Relaxed structures: amorphous Al63B37 oxide

A learned potential made each cell by melting and quenching, and DFT then relaxed it at 0 K.

A cell of the glass, with its volume free (Al25B15O60), relaxed in r2SCAN+rVV10:
100
Lattice="10.2963 0 0 0 10.2963 0 0 0 10.2963" pbc="T T T"
O 0.557 9.719 0.046
Al 2.235 9.681 0.23
O 8.417 2.022 0.26
O 2.638 2.228 0.347
O 2.929 5.031 0.39
B 7.265 1.368 0.518
Al 1.756 3.683 0.642
Al 4.756 5.174 0.612
O 2.789 7.971 0.565
O 8.218 4.934 0.705
B 4.197 8.008 0.803
O 4.853 6.884 0.869
O 4.861 9.263 0.895
Al 9.205 3.442 0.955
Al 8.102 7.907 1.414
B 2.69 1.585 1.546
O 2.59 0.258 1.686
O 6.893 1.108 1.889
O 0.497 3.384 1.89
O 5.494 4.354 1.972
O 9.72 7.522 1.968
Al 5.751 10.044 2.258
O 7.033 6.706 2.438
O 8.197 3.38 2.496
O 7.132 8.971 2.531
Al 7.373 4.954 2.621
O 2.732 2.386 2.711
B 9.951 6.604 2.9
Al 8.006 1.813 3.112
O 9.089 5.545 3.224
Al 0.814 2.503 3.414
O 4.66 0.316 3.504
O 9.641 1.343 3.513
B 6.86 7.737 3.46
Al 4.84 4.429 3.622
O 3.934 5.922 3.643
O 0.757 6.494 3.774
B 4.151 7.22 3.816
O 5.349 7.95 3.815
Al 3.301 1.427 4.224
O 3.155 8.169 4.155
O 6.446 4.522 4.329
O 1.519 1.256 4.5
O 7.703 7.709 4.532
O 7.128 1.911 4.607
O 4.032 3.145 4.717
O 0.669 3.769 4.747
Al 9.897 5.205 4.738
Al 1.551 7.687 4.847
Al 4.451 9.403 4.896
Al 10.281 0.386 4.957
O 0.307 8.902 5.022
Al 7.076 3.442 5.633
O 8.68 10.122 5.643
O 3.556 0.443 5.678
Al 8.881 8.251 5.681
Al 7.161 0.608 5.802
O 8.648 4.207 5.832
O 6.022 9.597 5.786
B 3.543 3.692 5.932
O 9.631 6.528 5.987
O 4.077 4.91 6.267
Al 0.887 3.11 6.403
O 5.635 6.698 6.399
O 2.116 7.084 6.369
B 5.302 5.452 6.529
O 0.008 1.596 6.652
O 2.605 3.082 6.659
O 3.95 8.584 6.821
O 6.753 1.959 6.944
Al 5.967 8.284 6.98
O 6.23 4.49 7.087
Al 9.045 5.341 7.122
B 3.103 7.461 7.193
O 7.9 8.12 7.262
Al 3.26 10.28 7.384
O 0.304 4.425 7.537
O 1.495 10.295 7.533
B 0.307 0.592 7.611
O 4.921 0.719 7.845
B 5.672 1.838 7.806
B 5.736 4.154 8.416
O 3.352 6.918 8.407
O 9.582 0.21 8.473
O 5.262 2.901 8.552
O 8.373 5.322 8.667
O 5.97 8.725 8.72
B 0.481 4.794 8.884
Al 7.664 8.376 8.957
O 3.34 9.955 9.208
O 0.819 6.051 9.251
O 5.621 5.049 9.382
Al 5.096 10.084 9.457
B 9.713 9.883 9.708
O 0.336 3.806 9.835
Al 2.409 6.524 9.781
O 6.379 0.878 9.933
B 8.063 5.723 9.91
O 7.714 7.043 10.132
O 8.539 9.276 10.216

A cell of the glass, with its volume free (Al25B15O60), relaxed in r2SCAN+rVV10:
100
Lattice="10.1608 0 0 0 10.1608 0 0 0 10.1608" pbc="T T T"
O 0.135 1.095 0.04
Al 5.897 6.037 0.175
O 5.033 7.561 0.187
B 8.933 1.032 0.287
O 4.199 2.843 0.287
O 4.48 9.966 0.318
Al 3.579 1.265 0.352
B 1.53 7.682 0.5
O 8.195 0.113 0.87
O 8.221 7.927 0.924
B 3.984 3.892 1.079
O 4.834 4.965 1.075
O 0.483 3.54 1.236
O 8.977 5.743 1.173
O 1.029 8.995 1.225
O 2.074 6.716 1.314
B 7.631 9.097 1.333
Al 4.933 8.77 1.563
O 2.509 1.201 1.8
O 6.75 6.28 1.78
B 8.147 6.777 1.798
O 7.697 3.525 1.893
O 2.923 3.99 2
Al 9.232 4.237 2.035
O 6.526 9.098 2.12
Al 2.086 9.721 2.428
Al 1.625 2.647 2.459
B 6.744 2.853 2.531
Al 2.622 5.721 2.564
O 3.583 8.82 2.785
O 6.724 1.567 2.868
Al 5.67 5.459 2.871
O 0.046 1.925 2.995
O 5.713 3.662 3.141
O 8.575 7.031 3.148
O 4.201 6.368 3.186
B 10.03 0.804 3.706
O 9.488 4.839 3.723
O 0.979 10.033 3.77
B 8.957 6.129 4.043
O 1.752 5.674 4.06
O 1.946 2.997 4.323
Al 3.751 7.687 4.325
O 8.92 0.473 4.387
Al 7.373 1.195 4.428
O 6.527 5.481 4.574
O 3.741 0.777 4.811
Al 0.854 4.377 4.751
Al 6.15 3.748 4.887
B 4.878 0.095 5.104
O 7.605 2.826 5.205
O 4.854 8.842 5.173
O 2.292 8.085 5.32
O 6.063 0.658 5.404
Al 3.201 2.312 5.438
O 8.679 6.387 5.385
Al 1.143 9.404 5.435
O 4.562 3.576 5.565
B 7.253 6.013 5.727
O 4.235 6.482 5.81
O 9.783 8.771 5.981
O 10.151 4.117 6.291
O 6.788 7.234 6.344
O 1.019 0.667 6.435
Al 8.446 7.893 6.617
Al 8.497 3.393 6.675
Al 4.207 4.879 6.701
O 7.367 4.952 6.714
Al 2.535 6.946 6.72
Al 5.184 7.9 6.682
O 2.502 5.075 6.966
Al 9.626 0.128 7.119
O 3.114 2.254 7.168
O 7.894 9.543 7.291
O 8.88 1.796 7.554
O 0.992 6.807 7.571
Al 0.909 4.799 7.715
O 3.735 7.783 7.724
O 5.656 9.137 8
B 6.766 9.973 7.965
O 7.241 3.31 8.099
B 6.698 4.704 8.104
O 5.3 4.941 8.051
B 2.286 2.061 8.178
O 8.952 7.227 8.184
O 0.235 9.174 8.442
B 0.178 7.677 8.46
O 6.754 1 8.616
B 7.718 2.034 8.567
O 1.383 3.049 8.559
O 9.778 4.608 8.95
O 2.466 0.981 9.118
O 7.201 5.538 9.239
Al 4.159 8.635 9.199
Al 8.99 6.098 9.588
Al 0.03 2.993 9.739
O 2.445 8.48 9.736
Al 1.223 9.856 9.741
O 0.407 7.182 9.815
O 8.423 2.229 9.879

A cell of the glass, with its volume free (Al25B15O60), relaxed in r2SCAN+rVV10:
100
Lattice="10.5245 0 0 0 10.5245 0 0 0 10.5245" pbc="T T T"
O 0.674 1.109 0.079
O 3.291 4.575 0.559
O 3.247 9.951 0.565
Al 0.399 2.745 0.718
O 4.822 2.457 1.075
Al 8.824 6.542 1.089
O 9.268 2.955 1.211
O 7.416 7.565 1.25
O 5.505 9.117 1.151
Al 3.899 6.124 1.335
O 8.963 10.063 1.404
B 8.172 3.587 1.622
B 6.638 8.546 1.728
B 5.883 2.151 1.791
O 8.084 4.996 1.833
O 7.004 2.925 1.973
O 2.525 6.864 2.072
Al 4.248 10.295 2.051
O 1.43 2.506 2.222
O 5.316 5.95 2.248
O 10.02 7.087 2.3
O 5.774 0.919 2.448
B 1.768 1.162 2.625
O 0.775 0.296 2.735
O 0.841 4.679 2.849
Al 1.077 6.371 2.786
O 3.044 0.834 2.929
Al 9.663 10.409 2.898
Al 6.797 5.622 2.975
O 6.852 9.038 3.059
B 1.3 3.506 3.276
Al 6.912 0.275 3.619
O 4.121 9.276 3.564
O 8.496 1.028 3.694
Al 9.439 7.568 3.913
O 7.932 6.715 4.045
O 9.627 9.276 4.274
Al 5.612 8.83 4.423
O 1.553 3.105 4.507
O 6.422 4.873 4.503
O 0.579 6.988 4.532
Al 3.284 10.358 4.744
B 8.999 1.796 4.814
O 6.072 10.381 5.039
O 8.324 2.859 5.183
O 5.402 7.254 5.168
O 10.165 1.329 5.33
O 1.629 0.015 5.359
O 3.591 1.485 5.385
Al 6.863 3.627 5.598
Al 6.99 6.343 5.56
Al 1.622 1.836 5.662
Al 10.471 10.061 5.71
B 1.068 7.41 5.757
O 5.525 2.742 6.105
B 4.663 1.733 6.217
Al 3.985 7.414 6.181
O 3.79 9.184 6.183
O 2.241 6.935 6.299
O 0.377 8.388 6.425
O 7.649 7.595 6.588
O 7.4 4.926 6.73
O 7.54 0.564 7.265
O 4.743 0.909 7.319
O 1.749 2.403 7.285
O 9.815 10.273 7.38
O 4.239 6.643 7.691
Al 3.78 9.947 7.824
B 8.2 4.815 7.872
O 9.4 5.451 7.917
B 8.663 0.32 7.966
B 7.697 7.569 7.961
Al 10.288 8.637 8.206
B 2.437 1.915 8.318
Al 2.404 6.92 8.296
Al 6.187 0.693 8.364
O 2.449 0.481 8.484
O 0.564 7 8.517
O 8.662 8.239 8.633
O 6.856 6.757 8.69
O 7.793 3.882 8.797
B 10.049 6.135 8.946
O 2.933 8.606 8.852
Al 5.287 6.199 9.023
O 5.241 9.777 8.965
B 6.528 3.489 9.099
O 2.482 5.413 9.079
O 3.137 2.597 9.236
O 8.617 0.565 9.307
O 6.094 2.225 9.267
O 5.511 4.439 9.408
O 0.368 9.356 9.734
Al 1.848 10.283 10.002
B 2.178 4.68 10.149
Al 4.306 3.321 10.229
O 9.629 6.092 10.206
Al 4.394 8.796 10.213
O 1.02 4.06 10.374
O 4.483 7.017 10.377
Al 9.742 10.519 10.476

A cell of the glass, with its volume free (Al25B15O60), relaxed in r2SCAN+rVV10:
100
Lattice="10.4152 0 0 0 10.4152 0 0 0 10.4152" pbc="T T T"
O 0.172 6.57 0
O 8.214 0.174 0.32
O 8.506 7.542 0.542
Al 3.544 5.952 0.623
Al 7.502 8.971 0.576
O 5.082 5.224 0.898
B 4.76 8.459 0.941
B 1.276 9.887 0.931
O 8.808 2.449 1.2
O 2.049 5.666 1.32
O 2.298 0.142 1.484
Al 6.675 4.651 1.538
O 5.883 9.016 1.532
O 0.685 8.753 1.594
Al 0.915 6.886 1.689
O 3.881 7.629 1.701
O 8.617 4.683 1.816
Al 8.525 0.878 1.905
B 9.293 3.456 1.939
O 6.28 3.222 2.425
O 8.147 9.295 2.448
O 4.69 1.405 2.521
B 5.922 1.946 2.566
O 10.055 0.537 2.798
Al 3.259 0.551 2.848
O 6.952 0.973 2.778
O 10.305 3.323 2.845
O 6.893 6.067 2.796
Al 9.84 9.087 2.824
B 3.218 8.155 2.873
O 10.02 6.984 2.956
Al 8.691 5.84 3.139
Al 6.502 9.633 3.246
O 2.132 7.436 3.28
O 3.652 9.305 3.389
Al 0.537 1.877 3.549
B 6.054 6.698 3.703
O 2.231 1.55 3.877
O 6.417 7.955 4.103
O 4.941 6.095 4.228
O 10.262 8.877 4.524
O 8.698 4.96 4.616
Al 0.99 7.441 4.632
O 5.811 10.144 4.848
O 8.818 0.186 5.308
B 7.943 4.1 5.279
O 0.61 5.897 5.288
O 0.584 2.34 5.385
B 4.271 6.443 5.405
O 6.664 4.207 5.542
O 4.256 2.401 5.599
B 9.627 9.555 5.574
Al 2.497 1.996 5.701
O 8.69 2.868 5.771
Al 5.975 8.618 5.825
B 10.073 3.166 5.943
O 4.375 7.756 5.869
Al 4.899 0.714 6.011
O 3.083 0.305 6.08
O 3.6 5.538 6.114
O 1.776 8.067 6.054
Al 5.574 3.236 6.414
Al 8.035 1.241 6.472
B 0.448 5.457 6.515
O 6.348 1.65 6.624
Al 3.156 9.009 6.641
O 7.378 8.198 6.663
O 10.342 4.202 6.758
O 9.875 9.078 6.82
O 2.444 3.365 7.206
O 4.975 9.636 7.229
Al 0.731 8.082 7.599
Al 3.491 4.776 7.658
O 0.709 6.183 7.709
O 8.261 0.322 7.949
O 5.12 4.057 7.875
Al 8.254 8.915 7.961
O 1.309 1.585 8.135
O 2.146 9.056 8.182
B 1.602 2.903 8.257
O 8.089 2.747 8.769
O 9.602 8.02 8.857
Al 1.987 0.225 8.974
Al 5.308 9.663 8.984
O 1.21 3.777 9.21
O 8.956 4.929 9.19
Al 0.235 5.194 9.226
O 3.723 0.539 9.269
O 3.64 5.468 9.288
O 6.928 8.909 9.27
Al 7.704 1.176 9.386
B 8.034 3.973 9.355
O 5.909 0.934 9.542
B 4.62 1.519 9.675
Al 5.126 4.287 9.697
O 4.361 2.747 10.064
O 6.894 4.265 10.136
B 9.491 7.383 10.074
O 4.468 8.522 10.069
O 0.797 10.189 10.144
